Relaxed point defects in NiN36B36 (P3m1)

Each is one defect in a periodic cell, named by the atoms that it adds and removes. Nearby atoms may have rearranged, and its site needn't be the most stable one. Unless it was free, the lattice is the bulk crystal's, which may come from another functional.

One B vacancy (B107N108Ni3, net moment 1 μB), relaxed in r2SCAN+rVV10:
218
Lattice="-11.2624 -6.5024 0 22.5248 0 0 11.2624 6.5024 13.3592" pbc="T T T"
Ni 4.049 -4.691 0.053
Ni -1.422 -1.161 0.053
Ni 7.883 -0.216 0.383
N 7.883 -1.845 1.242
N 9.293 0.598 1.242
N 6.494 0.586 1.275
B -4.663 -4.544 1.518
B 9.128 -2.42 1.527
N 10.388 -1.663 1.549
B 5.358 -0.192 1.518
B 10.414 -0.193 1.527
B -2.091 -4.548 1.552
N -3.376 -3.826 1.562
B 6.647 -2.418 1.552
N 5.38 -1.666 1.562
B -7.145 -4.545 1.724
N -5.904 -3.805 1.713
B -3.393 -2.411 1.728
B 4.146 -2.358 1.728
B 11.623 -2.376 1.691
N 4.097 0.513 1.713
B 10.393 -4.552 1.821
B 12.883 -4.543 1.776
N 9.149 -3.857 1.79
N -0.858 -3.82 1.847
N 4.135 -3.835 1.83
N 6.633 -3.85 1.847
N 11.635 -3.827 1.754
N 14.129 -3.822 1.751
B 14.13 -2.383 1.776
B 16.632 -2.381 1.781
N -2.12 -1.663 1.83
N 2.883 -1.66 1.797
N 12.886 -1.661 1.754
N 15.383 -1.659 1.82
N 17.895 -1.667 1.797
B 2.87 -0.208 1.781
B 12.892 -0.222 1.821
N 1.62 0.512 1.82
N 11.669 0.508 1.79
B 0.381 -4.555 1.859
B 2.859 -4.552 1.902
B 5.409 -4.568 1.889
B 7.89 -4.555 1.859
N 1.627 -3.821 1.922
B -0.848 -2.4 1.889
B 1.642 -2.382 1.891
N 0.392 -1.656 1.934
B 0.387 -0.212 1.891
B 15.393 -0.229 1.891
B 17.9 -0.231 1.891
B 20.388 -0.2 1.902
N 14.148 0.503 1.903
N 16.647 0.488 1.934
N 19.139 0.502 1.922
N 21.655 0.501 1.903
B 7.831 -0.187 4.936
N -4.683 -3.076 5.026
N -2.181 -3.076 5.034
N 5.327 -3.076 5.034
N 7.831 -3.076 5.013
N 10.334 -3.076 5.03
B -3.432 -2.354 5.046
B 4.077 -2.353 5.046
B 6.58 -2.352 4.991
B 9.083 -2.353 4.991
B 11.585 -2.354 5.036
N 4.077 -0.909 5.026
N 6.579 -0.909 4.955
N 9.083 -0.909 4.958
N 11.585 -0.909 5.03
B 5.33 -0.186 4.98
B 10.333 -0.187 4.991
N 5.328 1.259 4.99
N 7.831 1.259 4.955
N 10.334 1.258 5.013
B 4.079 1.98 5.027
B 6.58 1.98 4.98
B 9.082 1.98 4.991
N 0.322 -3.077 5.084
N 2.825 -3.076 5.079
N 12.837 -3.077 5.057
N 15.34 -3.077 5.051
B -0.93 -2.355 5.073
B 1.573 -2.354 5.086
B 14.088 -2.355 5.062
B 16.591 -2.355 5.053
N -0.929 -0.909 5.09
N 1.574 -0.909 5.083
N 14.088 -0.909 5.077
N 16.591 -0.909 5.083
N 19.093 -0.908 5.079
B 0.323 -0.186 5.088
B 2.827 -0.186 5.053
B 12.835 -0.187 5.063
B 15.339 -0.187 5.088
B 17.842 -0.185 5.086
B 20.344 -0.185 5.088
N 2.826 1.258 5.051
N 12.836 1.258 5.079
N 15.339 1.259 5.09
N 17.842 1.26 5.084
N 20.345 1.26 5.079
N 22.848 1.259 5.077
B 11.583 1.98 5.059
B 14.086 1.981 5.088
B 16.591 1.983 5.073
B 19.093 1.984 5.059
B 21.596 1.983 5.063
B 24.1 1.981 5.062
N -3.465 -2.335 8.293
N -0.962 -2.334 8.305
N 1.54 -2.334 8.311
N 4.043 -2.334 8.293
N 6.546 -2.334 8.268
N 9.049 -2.334 8.28
N 11.551 -2.334 8.317
N 14.054 -2.334 8.333
N 16.557 -2.334 8.312
B -0.963 -0.89 8.313
B 1.541 -0.889 8.316
B 4.044 -0.889 8.288
B 6.546 -0.889 8.26
B 9.049 -0.889 8.267
B 11.551 -0.889 8.304
B 14.054 -0.89 8.327
B 16.557 -0.89 8.316
B 19.059 -0.89 8.305
N 0.289 -0.167 8.331
N 2.792 -0.167 8.312
N 5.294 -0.167 8.272
N 7.797 -0.167 8.256
N 10.3 -0.167 8.28
N 12.803 -0.167 8.32
N 15.306 -0.167 8.331
N 17.808 -0.167 8.311
N 20.311 -0.167 8.317
B 2.792 1.278 8.317
B 5.294 1.278 8.281
B 7.797 1.278 8.26
B 10.3 1.278 8.278
B 12.802 1.278 8.31
B 15.306 1.278 8.313
B 17.809 1.278 8.302
B 20.311 1.279 8.31
B 22.814 1.279 8.327
N 4.043 2.001 8.309
N 6.546 2.001 8.272
N 9.049 2 8.268
N 11.552 2 8.298
N 14.054 2.001 8.317
N 16.557 2.001 8.305
N 19.06 2.001 8.298
N 21.563 2.001 8.32
N 24.065 2.001 8.333
B 6.545 3.445 8.288
B 9.048 3.445 8.285
B 11.552 3.445 8.302
B 14.054 3.446 8.305
B 16.558 3.446 8.285
B 19.06 3.446 8.278
B 21.562 3.446 8.304
B 24.065 3.446 8.328
B 26.568 3.445 8.317
N 4.015 -0.868 11.537
N 6.512 -0.873 11.471
N 9.026 -0.876 11.511
N 19.022 -0.877 11.509
B 17.777 -0.152 11.543
B 5.264 -0.146 11.517
B 7.767 -0.149 11.501
B 10.277 -0.149 11.534
N 5.264 1.296 11.543
N 7.767 1.299 11.471
N 10.271 1.293 11.49
N 17.789 1.292 11.532
B 6.512 2.017 11.517
B 9.02 2.013 11.472
B 11.52 2.01 11.529
B 16.55 2.027 11.546
B 19.035 2.023 11.529
N 6.514 3.46 11.537
N 9.014 3.455 11.466
N 11.53 3.455 11.532
N 14.025 3.472 11.509
N 16.531 3.471 11.466
N 19.032 3.464 11.49
B 7.761 4.178 11.498
B 10.274 4.16 11.546
B 12.774 4.187 11.543
B 15.279 4.195 11.498
B 17.783 4.187 11.472
B 20.284 4.18 11.534
N -0.986 -0.87 11.554
B 12.771 -0.154 11.602
B 15.275 -0.174 11.606
B 0.28 -0.137 11.606
B 2.767 -0.146 11.595
B 20.265 -0.137 11.576
N 2.764 1.296 11.641
N 12.767 1.29 11.565
N 15.277 1.289 11.554
N 20.283 1.303 11.565
N 22.788 1.299 11.637
B 4.016 2.016 11.615
B 14.005 2.026 11.576
B 21.535 2.022 11.602
N 21.535 3.462 11.595
N 26.539 3.461 11.641
B 22.785 4.185 11.628
B 27.789 4.179 11.595
N 12.778 5.632 11.591
N 22.786 5.629 11.595
N 25.286 5.625 11.637
N 27.791 5.625 11.591
B 24.04 2.021 11.658
N 24.036 3.463 11.668
B 25.287 4.18 11.658
